Relaxed surfaces of Rb2CoSe2 (Ibam)

Miller indices refer to the conventional cell with roughly a = 7.2 Å, b = 13.8 Å, c = 6.5 Å. A slab's termination, or an adsorbate's site, needn't be the most stable one. Unless it was free, the lattice is the bulk crystal's, which may come from another functional.

A (010) slab with H added as an adsorbate (4 Co, 1 H, 8 Rb and 8 Se atoms, net moment 1 μB), relaxed in r2SCAN+rVV10 with the first 10 atoms held:
21
Lattice="6.4186 0 0 0 7.1022 0 0 0 26.6574" pbc="T T F"
Rb 3.209 1.29 6.692
Rb 0 5.812 6.692
Se 0 2.261 7.344
Se 3.209 4.842 7.344
Co 1.605 3.551 8.68
Co 4.814 3.551 8.68
Se 3.209 2.281 10.02
Se 0 4.821 10.02
Rb 0 1.18 10.674
Rb 3.21 5.923 10.674
Rb 3.172 2.376 13.452
Rb 0.006 4.763 13.48
Se 6.367 1.347 14.103
Se 3.227 5.821 14.194
Co 4.856 0.008 15.448
Co 1.509 0.026 15.455
H 2.125 0.015 16.849
Se 3.253 1.405 16.763
Se 6.384 5.838 16.873
Rb 0.03 2.295 17.442
Rb 3.202 4.823 17.418

A (010) slab with H added as an adsorbate (4 Co, 1 H, 8 Rb and 8 Se atoms, net moment 1 μB), relaxed in r2SCAN+rVV10 with the first 10 atoms held:
21
Lattice="6.4186 0 0 0 7.1022 0 0 0 26.6574" pbc="T T F"
Rb 3.209 1.29 6.692
Rb 0 5.812 6.692
Se 0 2.261 7.344
Se 3.209 4.842 7.344
Co 1.605 3.551 8.68
Co 4.814 3.551 8.68
Se 3.209 2.281 10.02
Se 0 4.821 10.02
Rb 0 1.18 10.674
Rb 3.21 5.923 10.674
Rb 3.232 2.376 13.429
Rb 6.381 4.785 13.49
Se 0.033 1.403 14.136
Se 3.161 5.862 14.161
Co 4.895 0.004 15.424
Co 1.483 7.077 15.42
Se 3.249 1.333 16.773
Se 0.061 5.905 16.977
Rb 0.026 2.355 17.391
Rb 3.285 4.934 17.447
H 3.038 0.822 18.165

A (010) slab (4 Co, 8 Rb and 8 Se atoms), relaxed in r2SCAN+rVV10 with the first 10 atoms held:
20
Lattice="6.4186 0 0 0 7.1022 0 0 0 26.6574" pbc="T T F"
Rb 3.209 1.29 6.692
Rb 0 5.812 6.692
Se 0 2.261 7.344
Se 3.209 4.842 7.344
Co 1.605 3.551 8.68
Co 4.814 3.551 8.68
Se 3.209 2.281 10.02
Se 0 4.821 10.02
Rb 0 1.18 10.674
Rb 3.21 5.923 10.674
Rb 3.2 2.381 13.485
Rb 6.408 4.735 13.489
Se 6.408 1.275 14.13
Se 3.198 5.839 14.141
Co 1.592 0.011 15.474
Co 4.806 0.01 15.473
Se 3.199 1.309 16.805
Se 6.408 5.825 16.817
Rb 6.408 2.271 17.462
Rb 3.199 4.862 17.467

A (110) slab (4 Co, 8 Rb and 8 Se atoms), relaxed in r2SCAN+rVV10:
20
Lattice="6.4186 0 0 3.2093 7.6603 0 0 0 28.2369" pbc="T T F"
Rb 6.419 0.658 8.108
Se 3.209 0.571 9.222
Rb 6.419 4.811 9.855
Se 3.209 5.909 10.471
Co 4.793 -0.001 10.995
Co 4.835 7.659 10.995
Se 6.419 1.782 11.459
Rb 3.209 2.878 12.07
Se 6.419 7.064 12.753
Rb 3.209 7.017 13.997
Rb 6.419 3.936 14.239
Se 3.209 3.889 15.484
Rb 3.209 0.414 16.167
Se 6.419 1.51 16.778
Co 1.625 3.293 17.242
Co 4.793 3.293 17.242
Se 6.419 5.043 17.766
Rb 3.209 6.142 18.381
Se 3.209 2.721 19.015
Rb 6.419 2.634 20.129

A (130) slab (6 Co, 12 Rb and 12 Se atoms), relaxed in r2SCAN+rVV10:
30
Lattice="6.4186 0 0 3.2093 12.6318 0 0 0 29.4298" pbc="T T F"
Rb 6.419 5.557 8.017
Se 3.209 5.751 9.123
Se 6.419 7.89 10.521
Rb 3.209 9.025 10.456
Co 1.611 6.07 10.947
Co 4.807 6.07 10.947
Rb 3.209 3.007 11.262
Se 6.419 4.277 11.273
Rb 6.419 11.029 11.887
Se 3.209 6.398 12.767
Se 3.21 11.574 12.895
Rb 6.419 6.958 13.883
Se 3.21 1.109 14.191
Rb 6.419 2.389 14.151
Co 4.784 11.98 14.715
Co 8.054 11.98 14.715
Se 6.419 10.218 15.239
Rb 3.21 8.938 15.279
Rb 3.209 4.369 15.547
Se 3.21 12.385 16.535
Se 6.419 4.929 16.662
Rb 3.21 0.298 17.543
Se 3.209 7.051 18.156
Rb 6.419 8.32 18.168
Co 1.598 5.258 18.483
Co 4.821 5.257 18.483
Se 3.209 3.437 18.909
Rb 6.419 2.302 18.973
Se 6.419 5.576 20.306
Rb 3.209 5.77 21.413

A (100) slab (6 Co, 12 Rb and 12 Se atoms), relaxed in r2SCAN+rVV10:
30
Lattice="6.4186 0 0 0 13.575 0 0 0 27.7463" pbc="T T F"
Rb 0 4.828 8.111
Rb 3.21 8.747 8.111
Se 3.21 5.472 9.026
Se 0 8.103 9.026
Co 1.605 6.787 10.333
Co 4.814 6.787 10.333
Rb 0 1.981 11.564
Se 0 5.437 11.594
Se 3.209 8.137 11.594
Rb 3.21 11.594 11.564
Se 3.209 1.327 12.594
Rb 3.209 4.749 12.634
Rb 0 8.826 12.634
Se 0 12.248 12.594
Co 1.605 0 13.873
Co 4.814 0 13.873
Rb 0 4.749 15.112
Rb 3.209 8.826 15.112
Se 0 1.327 15.153
Se 3.209 12.248 15.153
Rb 3.21 1.981 16.182
Se 3.209 5.437 16.153
Se 0 8.137 16.153
Rb 0 11.594 16.182
Co 1.605 6.787 17.414
Co 4.814 6.787 17.413
Se 0 5.472 18.72
Se 3.21 8.103 18.72
Rb 3.21 4.828 19.636
Rb 0 8.747 19.636
